Relaxed structures: I41md NbP(001) on P63/mmc Zr(0001)

5 cells of NbP(001) on 6 of Zr(0001), with [010] along [11-20]; the film is strained by +0.9% and −2.9% in the plane and +1.1% along its normal. The learned potential PET-MAD placed the film on the substrate, for up to three pairs of terminations. DFT then relaxed up to 6 Å on each side of the interface, with the rest of the substrate held and the rest of the film rigid, and the same atoms of each slab alone.

The interface (25 Nb, 25 P and 30 Zr atoms), relaxed in r2SCAN+rVV10:
80
Lattice="3.2363 0 0 0 16.8164 0 0 0 38.4" pbc="T T F"
Zr 1.607 0.934 6.81
Zr 3.225 3.737 6.81
Zr 1.607 6.539 6.81
Zr 3.225 9.342 6.81
Zr 1.607 12.145 6.81
Zr 3.225 14.948 6.81
Zr 0.001 1.866 9.237
Zr 1.619 4.669 9.237
Zr 0.001 7.472 9.237
Zr 1.619 10.275 9.237
Zr 0.001 13.077 9.237
Zr 1.619 15.88 9.237
Zr 1.618 0.934 11.845
Zr 0 3.737 11.845
Zr 1.618 6.54 11.845
Zr 0 9.342 11.845
Zr 1.618 12.145 11.845
Zr 0 14.948 11.845
Zr 3.213 13.201 14.21
Zr 1.611 10.232 14.308
Zr 0.097 7.519 14.448
Zr 1.588 15.967 14.447
Zr 0.09 1.919 14.553
Zr 1.558 4.738 14.552
Zr 1.525 12.127 16.476
Zr 3.026 14.617 16.917
Zr 2.009 0.587 17.178
Zr 2.952 3.684 17.181
Zr 2.051 6.784 17.172
Zr 2.909 9.726 17.151
Nb 0.924 12.057 19.156
Nb 0.907 2.004 19.325
Nb 0.914 5.287 19.308
Nb 0.915 8.583 19.326
Nb 0.905 15.501 19.298
P 2.546 10.364 20.069
P 2.539 13.75 20.084
P 2.522 0.335 20.172
P 2.536 3.654 20.188
P 2.529 6.941 20.19
Nb 0.916 10.367 22.042
Nb 0.911 0.291 22.106
Nb 0.917 3.646 22.116
Nb 0.914 6.998 22.118
Nb 0.917 13.738 22.057
P 2.537 12.05 23.035
P 2.533 1.962 23.074
P 2.535 5.324 23.077
P 2.535 8.704 23.054
P 2.53 15.408 23.055
Nb 2.534 0.282 24.958
Nb 2.534 3.645 24.958
Nb 2.534 7.008 24.958
Nb 2.534 10.372 24.958
Nb 2.534 13.735 24.958
P 0.916 1.963 25.925
P 0.916 5.327 25.925
P 0.916 8.69 25.925
P 0.916 12.053 25.925
P 0.916 15.416 25.925
Nb 2.535 1.956 27.834
Nb 2.535 5.319 27.834
Nb 2.535 8.683 27.834
Nb 2.535 12.046 27.834
Nb 2.535 15.409 27.834
P 0.917 0.273 28.811
P 0.917 3.636 28.811
P 0.917 7 28.811
P 0.917 10.363 28.811
P 0.917 13.726 28.811
Nb 0.917 1.954 30.744
Nb 0.917 5.317 30.744
Nb 0.917 8.68 30.744
Nb 0.917 12.043 30.744
Nb 0.917 15.407 30.744
P 2.533 0.272 31.66
P 2.533 3.635 31.66
P 2.533 6.998 31.66
P 2.533 10.362 31.66
P 2.533 13.725 31.66

The strained slab of I41md NbP(001) alone (25 Nb and 25 P atoms), relaxed in r2SCAN+rVV10:
50
Lattice="3.2363 0 0 0 16.8164 0 0 0 25.6" pbc="T T F"
Nb 0.956 1.998 6.58
Nb 0.956 5.36 6.581
Nb 0.956 8.725 6.58
Nb 0.956 12.086 6.581
Nb 0.956 15.451 6.58
P 2.575 0.316 7.425
P 2.575 3.679 7.426
P 2.575 7.043 7.424
P 2.575 10.406 7.426
P 2.575 13.769 7.425
Nb 0.958 0.316 9.357
Nb 0.958 3.679 9.357
Nb 0.958 7.042 9.356
Nb 0.958 10.406 9.357
Nb 0.958 13.769 9.356
P 2.576 1.998 10.334
P 2.576 5.361 10.334
P 2.576 8.724 10.334
P 2.576 12.088 10.334
P 2.576 15.451 10.334
Nb 2.578 0.316 12.228
Nb 2.578 3.68 12.228
Nb 2.578 7.043 12.228
Nb 2.578 10.406 12.228
Nb 2.578 13.769 12.228
P 0.96 1.998 13.195
P 0.96 5.361 13.195
P 0.96 8.724 13.195
P 0.96 12.088 13.195
P 0.96 15.451 13.195
Nb 2.579 1.99 15.103
Nb 2.579 5.354 15.103
Nb 2.579 8.717 15.103
Nb 2.579 12.08 15.103
Nb 2.579 15.444 15.103
P 0.96 0.307 16.081
P 0.96 3.671 16.081
P 0.96 7.034 16.081
P 0.96 10.397 16.081
P 0.96 13.761 16.081
Nb 0.961 1.988 18.013
Nb 0.961 5.351 18.013
Nb 0.961 8.714 18.013
Nb 0.961 12.078 18.013
Nb 0.961 15.441 18.013
P 2.577 0.306 18.929
P 2.577 3.669 18.929
P 2.577 7.033 18.929
P 2.577 10.396 18.929
P 2.577 13.759 18.929
